Relaxed crystal structures

Y8Si11 (Imm2), relaxed in r2SCAN:
{"group": "Imm2", "cell": {"a": 4.233, "b": 7.671, "c": 24.01}, "sites": [["Y", "2a", 0, 0, 0], ["Y", "2a", 0, 0, 0.2731], ["Y", "2b", 0, 0.5, 0.0046], ["Y", "2b", 0, 0.5, 0.2754], ["Y", "4d", 0, 0.2503, 0.8717], ["Y", "4d", 0, 0.2565, 0.1437], ["Si", "2a", 0, 0, 0.3973], ["Si", "2a", 0, 0, 0.5912], ["Si", "2a", 0, 0, 0.6893], ["Si", "2b", 0, 0.5, 0.3993], ["Si", "2b", 0, 0.5, 0.6805], ["Si", "4d", 0, 0.247, 0.4595], ["Si", "4d", 0, 0.256, 0.747], ["Si", "4d", 0, 0.2968, 0.5587]]}

Y32Si45 (Cmm2), no spin, relaxed in r2SCAN:
{"group": "Cmm2", "cell": {"a": 8.44, "b": 15.44, "c": 24.089}, "sites": [["Y", "4e", 0, 0.2502, 0], ["Y", "4d", 0.2388, 0, 0.5016], ["Y", "4e", 0, 0.2502, 0.2719], ["Y", "4d", 0.253, 0, 0.7747], ["Y", "2a", 0, 0, 0.0043], ["Y", "2b", 0, 0.5, 0.0041], ["Y", "4c", 0.25, 0.25, 0.5037], ["Y", "2a", 0, 0, 0.2741], ["Y", "2b", 0, 0.5, 0.2748], ["Y", "4c", 0.25, 0.25, 0.7757], ["Y", "4e", 0, 0.125, 0.872], ["Y", "4e", 0, 0.3749, 0.8716], ["Y", "8f", 0.2516, 0.1249, 0.3701], ["Y", "4e", 0, 0.1217, 0.143], ["Y", "4e", 0, 0.3786, 0.1431], ["Y", "8f", 0.2439, 0.1254, 0.642], ["Si", "4e", 0, 0.2515, 0.3954], ["Si", "4d", 0.2506, 0, 0.898], ["Si", "4e", 0, 0.2641, 0.5929], ["Si", "4d", 0.2499, 0, 0.0908], ["Si", "4e", 0, 0.2508, 0.6895], ["Si", "4d", 0.2501, 0, 0.1885], ["Si", "2a", 0, 0, 0.3951], ["Si", "2b", 0, 0.5, 0.3989], ["Si", "4c", 0.25, 0.25, 0.8998], ["Si", "2a", 0, 0, 0.6918], ["Si", "2b", 0, 0.5, 0.6807], ["Si", "4c", 0.25, 0.25, 0.1797], ["Si", "4e", 0, 0.1265, 0.4537], ["Si", "4e", 0, 0.3753, 0.46], ["Si", "8f", 0.25, 0.1235, 0.9593], ["Si", "4e", 0, 0.1254, 0.7502], ["Si", "4e", 0, 0.3775, 0.7469], ["Si", "8f", 0.2502, 0.1279, 0.2456], ["Si", "4e", 0, 0.1304, 0.5494], ["Si", "4e", 0, 0.4112, 0.5593], ["Si", "8f", 0.2501, 0.1475, 0.0581], ["Si", "2a", 0, 0, 0.5961]]}

Y8Si11N (Imm2), no spin, relaxed in r2SCAN:
{"group": "Imm2", "cell": {"a": 4.221, "b": 7.618, "c": 24.458}, "sites": [["Y", "2a", 0, 0, -0.0088], ["Y", "2a", 0, 0, 0.2719], ["Y", "2b", 0, 0.5, 0], ["Y", "2b", 0, 0.5, 0.2712], ["Y", "4d", 0, 0.251, 0.8666], ["Y", "4d", 0, 0.2481, 0.138], ["Si", "2a", 0, 0, 0.3924], ["Si", "2a", 0, 0, 0.5856], ["Si", "2a", 0, 0, 0.6828], ["Si", "2b", 0, 0.5, 0.3953], ["Si", "2b", 0, 0.5, 0.6908], ["Si", "4d", 0, 0.2429, 0.4552], ["Si", "4d", 0, 0.2466, 0.7456], ["Si", "4d", 0, 0.3297, 0.5572], ["N", "2b", 0, 0.5, 0.6195]]}

Y8Si11 (Imm2), relaxed in PBEsol:
{"group": "Imm2", "cell": {"a": 4.191, "b": 7.59, "c": 23.685}, "sites": [["Y", "2a", 0, 0, 0], ["Y", "2a", 0, 0, 0.2727], ["Y", "2b", 0, 0.5, 0.0045], ["Y", "2b", 0, 0.5, 0.2755], ["Y", "4d", 0, 0.2504, 0.872], ["Y", "4d", 0, 0.2577, 0.1442], ["Si", "2a", 0, 0, 0.397], ["Si", "2a", 0, 0, 0.5897], ["Si", "2a", 0, 0, 0.689], ["Si", "2b", 0, 0.5, 0.3994], ["Si", "2b", 0, 0.5, 0.6783], ["Si", "4d", 0, 0.247, 0.4611], ["Si", "4d", 0, 0.2566, 0.7473], ["Si", "4d", 0, 0.3128, 0.5621]]}
